Relaxed structures: In0.8125Ga0.1875As/In0.6875Al0.25Ga0.0625As0.9375Sb0.0625 on InP(001)

Each layer is strained to the substrate's lattice, and an alloy is one quasirandom cell.

Bulk In0.6875Al0.25Ga0.0625As0.9375Sb0.0625, strained in its (001) plane (4 Al, 15 As, 1 Ga, 11 In and 1 Sb atoms), relaxed in r2SCAN+rVV10:
32
Lattice="8.3226 0 0 0 8.3226 0 0 0 12.147" pbc="T T T"
In 4.212 4.172 0.731
In 8.265 4.191 0.706
Ga 4.22 8.301 0.726
In 8.277 8.296 0.714
As 2.174 8.299 2.11
As 2.072 4.188 2.218
As 6.158 8.208 2.255
As 6.242 4.287 2.364
In 2.037 2.05 3.699
In 6.283 2.056 3.709
In 2.12 6.28 3.798
Al 6.213 6.28 3.803
As 8.217 6.257 5.222
As 8.315 2.077 5.311
As 4.279 6.348 5.339
Sb 4.166 1.998 5.429
In 8.253 4.188 6.857
In 4.213 4.278 6.941
Al 4.217 8.21 6.945
In 8.265 8.302 6.853
As 2.159 8.287 8.262
As 2.061 4.178 8.38
As 6.163 8.301 8.469
As 6.241 4.168 8.585
In 2.12 2.034 9.875
Al 6.212 2.041 9.885
In 2.101 6.274 9.901
Al 6.22 6.269 9.893
As 8.221 2.068 11.299
As 8.219 6.256 11.273
As 4.275 1.979 11.413
As 4.263 6.333 11.387

A superlattice of the two layers (5 Al, 46 As, 7 Ga, 36 In and 2 Sb atoms), relaxed in r2SCAN:
96
Lattice="8.3226 0 0 0 8.3226 0 0 0 36.6186" pbc="T T T"
In 8.291 4.213 0.696
Ga 4.205 4.308 0.846
In 8.277 8.268 0.8
In 4.195 8.176 0.856
As 2.149 4.234 2.178
As 6.188 4.292 2.308
As 2.069 8.288 2.332
As 6.241 8.199 2.461
In 2.125 2.144 3.766
In 6.209 2.128 3.816
In 2.083 6.208 3.879
Ga 6.231 6.198 3.879
As 0.019 2.091 5.31
As 8.221 6.226 5.308
As 4.152 2.185 5.422
As 4.252 6.147 5.367
In 8.307 -0.001 6.879
Ga 4.178 4.176 6.854
In 8.311 4.157 6.881
In 4.175 8.314 6.863
As 2.19 4.174 8.307
As 6.136 4.158 8.331
As 2.093 0.002 8.436
As 6.227 0.01 8.461
In 2.126 2.134 9.962
In 6.2 2.131 9.969
In 2.122 6.204 9.952
In 6.199 6.2 9.959
As 8.316 2.124 11.486
As 0.001 6.206 11.465
As 4.173 2.191 11.61
As 4.158 6.147 11.591
In 4.171 -0.001 13.048
In 8.299 8.315 12.997
Ga 4.172 4.179 13.061
In 8.305 4.177 13.1
As 2.198 4.145 14.515
As 2.061 0.032 14.552
As 6.118 4.251 14.584
As 6.247 8.243 14.621
Ga 6.187 6.248 16.049
In 2.123 2.09 16.144
In 6.208 2.088 16.092
In 2.124 6.247 16.057
As 8.217 6.208 17.425
As 8.305 2.121 17.634
As 4.257 6.335 17.59
As 4.191 1.984 17.751
In 8.287 8.249 19.047
In 4.197 4.208 19.139
In 8.275 4.247 19.142
Ga 4.206 8.271 19.128
As 2.156 8.259 20.503
As 2.076 4.22 20.649
As 6.176 8.191 20.618
As 6.232 4.3 20.765
In 2.034 2.038 22.066
In 6.285 2.045 22.076
In 2.116 6.288 22.24
Al 6.215 6.288 22.199
As 8.205 6.257 23.633
As 8.314 2.075 23.686
As 4.289 6.352 23.745
Sb 4.166 1.986 23.801
In 8.249 4.177 25.25
In 8.26 8.312 25.245
In 4.214 4.265 25.323
Al 4.218 8.213 25.339
As 2.158 8.285 26.645
As 2.061 4.176 26.768
As 6.16 8.303 26.857
As 6.239 4.163 26.978
In 2.122 2.028 28.258
Al 6.212 2.034 28.272
In 2.101 6.275 28.288
Al 6.219 6.271 28.28
As 8.22 2.037 29.677
As 8.217 6.276 29.663
As 4.276 1.973 29.793
As 4.264 6.328 29.774
In 8.262 4.177 31.188
In 4.214 4.16 31.259
Ga 4.22 8.299 31.255
In 8.272 8.295 31.29
As 2.053 4.157 32.709
As 2.193 8.305 32.663
As 6.132 8.205 32.819
As 6.266 4.266 32.866
In 2.053 2.062 34.252
In 6.283 2.066 34.262
In 2.124 6.237 34.284
Al 6.213 6.237 34.32
As 8.234 6.284 35.708
As 4.261 6.147 35.833
As -0.001 2.041 35.859
Sb 4.176 2.166 36.003
